Relaxed surfaces of Zn2Mo3O8 (R-3m)

Miller indices refer to the conventional cell with roughly a = 5.8 Å, c = 31.2 Å. A slab's termination, or an adsorbate's site, needn't be the most stable one. Unless it was free, the lattice is the bulk crystal's, which may come from another functional.

A (0001) slab (12 Mo, 32 O and 8 Zn atoms), relaxed in r2SCAN:
52
Lattice="5.7668 0 0 -2.8834 4.9942 0 0 0 33.8809" pbc="T T F"
Zn 0 0 7.542
O 0 3.329 7.744
O 1.53 0.883 8.119
O 4.237 0.883 8.119
O 2.883 3.227 8.119
Mo -1.268 2.597 9.163
Mo 1.268 2.597 9.163
Mo 0 4.794 9.163
O 2.883 1.665 10.247
O 0 1.702 10.371
O -1.409 4.143 10.371
O 1.409 4.143 10.371
Zn 0 0 11.301
Zn 2.883 1.665 12.167
O -1.393 2.525 13.081
O 1.393 2.525 13.081
O 0 4.938 13.081
O 0 0 13.214
Mo 0 1.851 14.304
Mo -1.28 4.069 14.304
Mo 1.28 4.069 14.304
O 1.387 0.801 15.307
O 4.38 0.801 15.307
O 2.883 3.393 15.307
O 0 3.329 15.763
Zn 2.883 1.665 16.181
Zn 0 3.329 17.699
O 2.883 1.665 18.118
O 0 1.601 18.574
O -1.497 4.194 18.574
O 1.497 4.194 18.574
Mo 1.603 0.926 19.577
Mo 4.163 0.926 19.577
Mo 2.883 3.143 19.577
O 0 0 20.667
O 2.883 0.056 20.799
O 1.49 2.469 20.799
O 4.277 2.469 20.799
Zn 0 3.329 21.714
Zn 0 0 22.58
O 1.474 0.851 23.51
O 4.293 0.851 23.51
O 2.883 3.292 23.51
O 0 3.329 23.634
Mo 2.883 0.2 24.718
Mo 1.615 2.397 24.718
Mo 4.151 2.397 24.718
O 0 1.767 25.762
O -1.353 4.111 25.762
O 1.353 4.111 25.762
O 2.883 1.665 26.137
Zn 0 0 26.339

A (01-18) slab (24 Mo, 64 O and 16 Zn atoms), relaxed in r2SCAN with the first 44 atoms held:
104
Lattice="5.7668 0 0 0 16.9029 0 0 0 29.7872" pbc="T T F"
O 2.883 8.528 12.118
O 1.386 1.952 13.115
O 4.38 1.952 13.115
Zn 0 13.678 13.198
Zn 2.883 3.171 13.271
Mo 1.281 8.613 13.324
Mo 4.486 8.613 13.324
O 1.393 10.581 13.336
O 4.374 10.581 13.336
Zn 0 5.417 13.441
O 1.491 14.91 13.376
O 4.276 14.91 13.376
Mo 1.603 16.878 13.387
Mo 4.164 16.878 13.387
Zn 2.883 11.812 13.514
O 1.497 6.636 13.597
O 4.27 6.636 13.597
O 0 0.06 14.593
O 2.883 4.363 14.796
O 2.883 8.559 14.758
O 0 8.68 14.821
Mo 2.883 15.13 14.753
O 2.883 0.29 14.991
Mo 2.883 6.426 15.034
O 0 12.875 14.966
O 2.883 12.997 15.029
O 0 4.593 15.194
O 1.497 14.92 16.19
O 4.27 14.92 16.19
Zn 2.883 9.744 16.274
Zn 0 16.139 16.346
Mo 1.603 4.678 16.4
Mo 4.164 4.678 16.4
O 1.491 6.646 16.411
O 4.276 6.646 16.411
Zn 2.883 1.482 16.516
O 1.393 10.975 16.451
O 4.374 10.975 16.451
Mo 1.281 12.943 16.463
Mo 4.486 12.943 16.463
Zn 0 7.877 16.589
O 1.386 2.701 16.672
O 4.38 2.701 16.672
O 2.883 13.028 17.669
O 1.506 14.618 7.064
O 4.261 14.618 7.064
Zn 0 13.657 7.626
Mo 2.883 14.82 8.153
O 2.883 12.823 8.638
O 2.883 16.54 8.554
O 0 12.448 8.999
O 0 4.535 9.309
O 1.527 14.549 9.924
O 4.24 14.549 9.924
Zn 2.883 0.65 10.125
O 1.39 1.893 10.148
O 4.377 1.893 10.148
Mo 1.66 12.621 10.257
Mo 4.107 12.621 10.257
Mo 1.394 3.765 10.41
Mo 4.373 3.765 10.41
O 1.368 10.645 10.482
O 4.399 10.645 10.482
Zn 2.883 9.563 10.574
Zn 0 15.483 10.599
O 2.883 4.293 11.596
Mo 0 2.159 11.652
O 0 8.338 11.747
O 0 12.556 11.656
O 2.883 12.707 11.792
O 0 4.213 11.932
O 2.883 16.799 11.893
O 0 16.885 11.905
Mo 0 10.368 11.976
Mo 0 11.187 17.811
O 0 0.44 17.856
O 0 4.671 17.882
O 2.883 4.757 17.894
O 2.883 8.848 17.995
O 0 13.218 18.04
Mo 0 2.494 18.135
O 0 9 18.131
O 2.883 0.36 18.191
Zn 0 6.073 19.188
Zn 2.883 11.992 19.213
O 1.368 10.911 19.306
O 4.399 10.911 19.306
Mo 1.394 0.887 19.377
Mo 4.373 0.887 19.377
Mo 1.66 8.935 19.53
Mo 4.107 8.935 19.53
O 1.39 2.76 19.639
O 4.377 2.76 19.639
Zn 2.883 4.002 19.663
O 1.527 7.007 19.864
O 4.24 7.007 19.864
O 0 0.118 20.479
O 0 9.108 20.788
O 2.883 8.732 21.149
O 2.883 5.016 21.233
Mo 2.883 6.736 21.635
Zn 0 7.899 22.161
O 1.506 6.938 22.723
O 4.261 6.938 22.723
